Relaxed structures: CsCaH3

In strained CsCaH3, one Ca atom in 7 was replaced by Na, Y or Lu. All runs used one cell of 35 atoms, in which the atoms and the lattice normal to the strained plane relaxed.

Na substituting for Ca in CsCaH3 (R-3m), under -1% of biaxial strain in the (111) plane (on the ordered crystal's own axes), 1 in 7, spin-polarized, relaxed in LDA:
{"group": "R-3", "cell": {"a": 16.553, "c": 7.769}, "sites": [["Ca", "18f", 0.0482, 0.8084, 0.1631], ["Cs", "3a", 0, 0, 0], ["Cs", "18f", 0.0466, 0.8131, 0.6636], ["H", "9e", 0, 0.5, 0], ["H", "18f", 0.0235, 0.9026, 0.3293], ["H", "18f", 0.0243, 0.4041, 0.3353], ["H", "18f", 0.0719, 0.2157, 0.9996], ["Na", "3b", 0, 0, 0.5]]}

Na substituting for Ca in CsCaH3 (R-3m), under -1% of biaxial strain in the (111) plane (on the ordered crystal's own axes), 1 in 7, spin-polarized, relaxed in r2SCAN:
{"group": "R-3", "cell": {"a": 16.553, "c": 8.148}, "sites": [["Ca", "18f", 0.0483, 0.8082, 0.1623], ["Cs", "3a", 0, 0, 0], ["Cs", "18f", 0.0466, 0.8126, 0.6635], ["H", "9e", 0, 0.5, 0], ["H", "18f", 0.0233, 0.9029, 0.3268], ["H", "18f", 0.0248, 0.4045, 0.3349], ["H", "18f", 0.0719, 0.2161, 0.9999], ["Na", "3b", 0, 0, 0.5]]}

Y substituting for Ca in CsCaH3 (R-3m), under -1% of biaxial strain in the (111) plane (on the ordered crystal's own axes), 1 in 7, relaxed in LDA:
{"group": "R-3", "cell": {"a": 16.553, "c": 7.754}, "sites": [["Ca", "18f", 0.0475, 0.8102, 0.1688], ["Cs", "3a", 0, 0, 0], ["Cs", "18f", 0.0483, 0.8071, 0.6698], ["H", "9e", 0, 0.5, 0], ["H", "18f", 0.0236, 0.9065, 0.3391], ["H", "18f", 0.0241, 0.4056, 0.3304], ["H", "18f", 0.071, 0.2132, 0.9999], ["Y", "3b", 0, 0, 0.5]]}

Y substituting for Ca in CsCaH3 (R-3m), under -1% of biaxial strain in the (111) plane (on the ordered crystal's own axes), 1 in 7, relaxed in r2SCAN:
{"group": "R-3", "cell": {"a": 16.553, "c": 8.094}, "sites": [["Ca", "18f", 0.0475, 0.8103, 0.1688], ["Cs", "3a", 0, 0, 0], ["Cs", "18f", 0.0482, 0.8072, 0.6702], ["H", "9e", 0, 0.5, 0], ["H", "18f", 0.0234, 0.9068, 0.34], ["H", "18f", 0.0243, 0.4057, 0.3302], ["H", "18f", 0.071, 0.2133, 0.9999], ["Y", "3b", 0, 0, 0.5]]}

Lu substituting for Ca in CsCaH3 (R-3m), under -1% of biaxial strain in the (111) plane (on the ordered crystal's own axes), 1 in 7, relaxed in LDA:
{"group": "R-3", "cell": {"a": 16.553, "c": 7.713}, "sites": [["Ca", "18f", 0.0471, 0.8108, 0.1704], ["Cs", "3a", 0, 0, 0], ["Cs", "18f", 0.0483, 0.8069, 0.6697], ["H", "9e", 0, 0.5, 0], ["H", "18f", 0.0228, 0.9092, 0.3428], ["H", "18f", 0.0239, 0.4059, 0.3292], ["H", "18f", 0.0709, 0.2124, 0.0001], ["Lu", "3b", 0, 0, 0.5]]}

Lu substituting for Ca in CsCaH3 (R-3m), under -1% of biaxial strain in the (111) plane (on the ordered crystal's own axes), 1 in 7, relaxed in r2SCAN:
{"group": "R-3", "cell": {"a": 16.553, "c": 8.051}, "sites": [["Ca", "18f", 0.0472, 0.8108, 0.1701], ["Cs", "3a", 0, 0, 0], ["Cs", "18f", 0.0482, 0.8072, 0.67], ["H", "9e", 0, 0.5, 0], ["H", "18f", 0.0227, 0.9095, 0.3448], ["H", "18f", 0.0243, 0.4061, 0.3288], ["H", "18f", 0.0709, 0.2126, 0], ["Lu", "3b", 0, 0, 0.5]]}
